Relaxed structures: P21/m ZrTe3(001) on P63/m Nb3Se4(10-10)

3 cells of ZrTe3(001) on 2 of Nb3Se4(10-10), with [1-10] along [0001]; the film is strained by +2.8% and −3.6% in the plane and +0.0% along its normal. The learned potential PET-MAD placed the film on the substrate, for up to three pairs of terminations. DFT then relaxed up to 6 Å on each side of the interface, with the rest of the substrate held and the rest of the film rigid, and the same atoms of each slab alone.

The interface (24 Nb, 32 Se, 36 Te and 12 Zr atoms), relaxed in r2SCAN+rVV10:
104
Lattice="6.9392 0 0 0 10.063 0 0 0 50.4" pbc="T T F"
Se 0.869 1.86 7.626
Se 4.339 1.86 7.626
Se 2.605 4.972 7.949
Se 6.075 4.972 7.949
Se 2.605 8.7 8.148
Se 6.074 8.7 8.148
Nb 0.871 6.86 8.703
Nb 4.34 6.86 8.703
Nb 2.603 1.245 9.416
Nb 6.073 1.245 9.416
Nb 0.866 3.576 9.555
Nb 4.336 3.576 9.555
Nb 2.603 7.922 10.672
Nb 6.073 7.922 10.672
Se 0.869 9.981 10.998
Se 4.339 9.981 10.998
Se 0.869 6.017 11.085
Se 4.338 6.017 11.085
Se 2.602 2.945 11.372
Se 6.071 2.945 11.372
Nb 2.602 0.666 12.974
Nb 6.072 0.666 12.974
Se 2.602 8.146 13.379
Se 6.072 8.146 13.379
Se 0.867 1.917 14.424
Se 4.337 1.917 14.424
Nb 0.867 9.397 14.829
Nb 4.337 9.397 14.829
Se 0.867 7.041 16.337
Se 4.337 7.041 16.337
Se 2.602 0 16.806
Se 6.072 0 16.806
Se 2.602 3.927 16.86
Se 6.072 3.927 16.86
Nb 0.867 2.046 17.218
Nb 4.337 2.046 17.218
Nb 2.602 6.411 18.146
Nb 6.072 6.411 18.146
Nb 0.863 8.69 18.346
Nb 4.341 8.693 18.345
Nb 2.589 2.987 19.303
Nb 6.078 2.988 19.308
Se 0.864 1.098 19.652
Se 4.336 1.111 19.66
Se 0.862 5.022 19.7
Se 4.339 5.018 19.695
Se 2.603 8.066 20.149
Se 6.068 8.054 20.155
Nb 6.06 5.641 21.624
Nb 2.612 5.681 21.597
Se 2.56 3.128 22.18
Se 6.093 3.087 22.26
Se 0.849 6.956 22.958
Se 4.342 6.96 22.984
Nb 4.296 4.436 23.552
Nb 0.903 4.488 23.633
Te 3.887 1.836 25.269
Te 2.747 5.499 25.591
Te 1.236 2.395 25.778
Te 5.979 4.903 25.89
Te 5.76 9.386 25.885
Te 1.261 8.198 26.043
Zr 3.498 3.627 27.576
Zr 5.914 7.173 27.719
Zr 1.057 0.312 27.82
Te 5.787 2.031 28.786
Te 1.183 5.355 28.799
Te 3.488 8.752 28.762
Te 4.638 5.386 29.73
Te 2.351 2.023 29.794
Te 0.004 8.708 29.918
Zr 4.646 0.344 30.982
Zr 0.02 3.698 30.982
Zr 2.333 7.053 30.982
Te 0.011 1.205 32.617
Te 2.324 4.559 32.617
Te 4.637 7.913 32.617
Te 4.692 2.81 32.696
Te 0.066 6.164 32.696
Te 2.379 9.518 32.696
Te 2.363 2.035 35.986
Te 4.676 5.39 35.986
Te 0.05 8.744 35.986
Te 4.731 0.257 36.091
Te 0.104 3.611 36.091
Te 2.417 6.966 36.091
Zr 0.102 1.123 37.718
Zr 2.415 4.477 37.718
Zr 4.728 7.831 37.718
Te 4.724 2.804 38.91
Te 0.098 6.158 38.91
Te 2.411 9.512 38.91
Te 1.261 2.796 39.901
Te 3.574 6.15 39.901
Te 5.887 9.504 39.901
Zr 3.571 1.128 41.107
Zr 5.885 4.482 41.107
Zr 1.258 7.836 41.107
Te 5.884 1.988 42.728
Te 1.258 5.342 42.728
Te 3.571 8.697 42.728
Te 1.29 0.243 42.781
Te 3.603 3.598 42.781
Te 5.916 6.952 42.781

The strained slab of P21/m ZrTe3(001) alone (36 Te and 12 Zr atoms), relaxed in r2SCAN+rVV10:
48
Lattice="6.9392 0 0 0 10.063 0 0 0 30.24" pbc="T T F"
Te 3.423 1.266 6.627
Te 5.736 4.621 6.627
Te 1.11 7.976 6.626
Te 1.132 2.821 6.768
Te 3.445 6.176 6.767
Te 5.758 9.53 6.767
Zr 1.149 0.343 8.402
Zr 3.462 3.697 8.401
Zr 5.776 7.052 8.401
Te 5.772 2.025 9.586
Te 1.145 5.379 9.586
Te 3.459 8.733 9.586
Te 2.309 2.018 10.564
Te 4.622 5.372 10.564
Te 6.935 8.726 10.565
Zr 4.618 0.344 11.759
Zr 6.931 3.698 11.759
Zr 2.305 7.052 11.759
Te 6.922 1.204 13.394
Te 2.296 4.559 13.394
Te 4.609 7.913 13.394
Te 4.665 2.809 13.473
Te 0.039 6.163 13.473
Te 2.352 9.518 13.473
Te 2.335 2.035 16.763
Te 4.648 5.389 16.763
Te 0.022 8.744 16.763
Te 4.703 0.257 16.868
Te 0.077 3.611 16.868
Te 2.39 6.965 16.868
Zr 0.074 1.122 18.495
Zr 2.387 4.476 18.495
Zr 4.7 7.831 18.495
Te 4.697 2.803 19.687
Te 0.07 6.158 19.687
Te 2.384 9.512 19.687
Te 1.233 2.795 20.678
Te 3.546 6.15 20.678
Te 5.859 9.504 20.678
Zr 3.544 1.127 21.884
Zr 5.857 4.482 21.884
Zr 1.23 7.836 21.884
Te 5.856 1.987 23.505
Te 1.23 5.342 23.505
Te 3.543 8.696 23.505
Te 1.262 0.243 23.558
Te 3.575 3.597 23.558
Te 5.888 6.952 23.558

The interface (24 Nb, 32 Se, 36 Te and 12 Zr atoms), relaxed in r2SCAN+rVV10:
104
Lattice="6.9392 0 0 0 10.063 0 0 0 50.4" pbc="T T F"
Nb 2.604 5.599 7.357
Nb 6.074 5.599 7.357
Se 2.607 3.124 7.509
Se 6.077 3.124 7.509
Se 0.867 7.002 8.637
Se 4.336 7.002 8.637
Nb 0.873 4.362 9.044
Nb 4.343 4.362 9.044
Se 0.868 2.028 10.56
Se 4.338 2.028 10.56
Se 2.605 5.046 11.037
Se 6.074 5.046 11.037
Se 2.602 8.973 11.104
Se 6.072 8.973 11.104
Nb 0.867 7.095 11.458
Nb 4.336 7.095 11.458
Nb 2.604 1.397 12.369
Nb 6.073 1.397 12.369
Nb 0.867 3.652 12.596
Nb 4.337 3.652 12.596
Nb 2.602 8.017 13.524
Nb 6.072 8.017 13.524
Se 0.867 0 13.936
Se 4.337 0 13.936
Se 0.867 6.136 13.882
Se 4.337 6.136 13.882
Se 2.602 3.022 14.405
Se 6.072 3.022 14.405
Nb 2.602 0.666 15.913
Nb 6.072 0.666 15.913
Se 2.602 8.146 16.318
Se 6.072 8.146 16.318
Se 0.867 1.917 17.363
Se 4.337 1.917 17.363
Nb 0.867 9.397 17.768
Nb 4.337 9.397 17.768
Se 4.338 7.137 19.339
Se 0.872 7.114 19.42
Se 2.601 0.089 19.724
Se 6.075 0.095 19.718
Se 2.612 4.031 19.673
Se 6.064 4.033 19.657
Nb 0.87 2.145 20.084
Nb 4.337 2.138 20.08
Nb 2.698 6.359 21.165
Nb 5.986 6.374 21.163
Nb 0.856 8.889 21.266
Nb 4.353 8.856 21.261
Nb 2.595 3.188 22.096
Nb 6.072 3.188 22.071
Se 0.859 1.33 22.606
Se 4.337 1.324 22.601
Se 4.348 5.042 22.84
Se 0.863 5.083 22.777
Se 2.603 8.122 23.01
Se 6.08 8.116 23.032
Te 2.341 3.41 26.031
Te 0.029 0.059 26.125
Te 4.648 6.787 26.149
Te 4.629 1.902 26.411
Te 6.935 5.248 26.416
Te 2.307 8.6 26.493
Zr 2.255 1.044 27.969
Zr 4.578 4.399 27.962
Zr 6.882 7.743 27.989
Te 6.893 2.722 29.154
Te 2.266 6.067 29.16
Te 4.578 9.433 29.164
Te 3.411 2.727 30.13
Te 5.723 6.066 30.145
Te 1.098 9.438 30.147
Zr 5.729 1.044 31.335
Zr 1.103 4.399 31.335
Zr 3.416 7.753 31.335
Te 3.463 0.155 33.049
Te 1.094 1.905 32.97
Te 5.776 3.51 33.049
Te 3.407 5.259 32.97
Te 1.15 6.864 33.049
Te 5.72 8.614 32.97
Te 3.446 2.736 36.339
Te 5.759 6.09 36.339
Te 1.133 9.444 36.339
Te 5.814 0.957 36.444
Te 1.188 4.312 36.444
Te 3.501 7.666 36.444
Zr 1.185 1.823 38.071
Zr 3.498 5.177 38.071
Zr 5.811 8.531 38.071
Te 3.495 0.15 39.263
Te 5.808 3.504 39.263
Te 1.182 6.858 39.263
Te 0.031 0.142 40.254
Te 2.344 3.496 40.254
Te 4.657 6.85 40.254
Zr 4.655 1.828 41.46
Zr 0.029 5.182 41.46
Zr 2.342 8.537 41.46
Te 2.373 0.944 43.134
Te 0.028 2.688 43.081
Te 4.686 4.298 43.134
Te 2.341 6.042 43.081
Te 0.06 7.652 43.134
Te 4.654 9.397 43.081
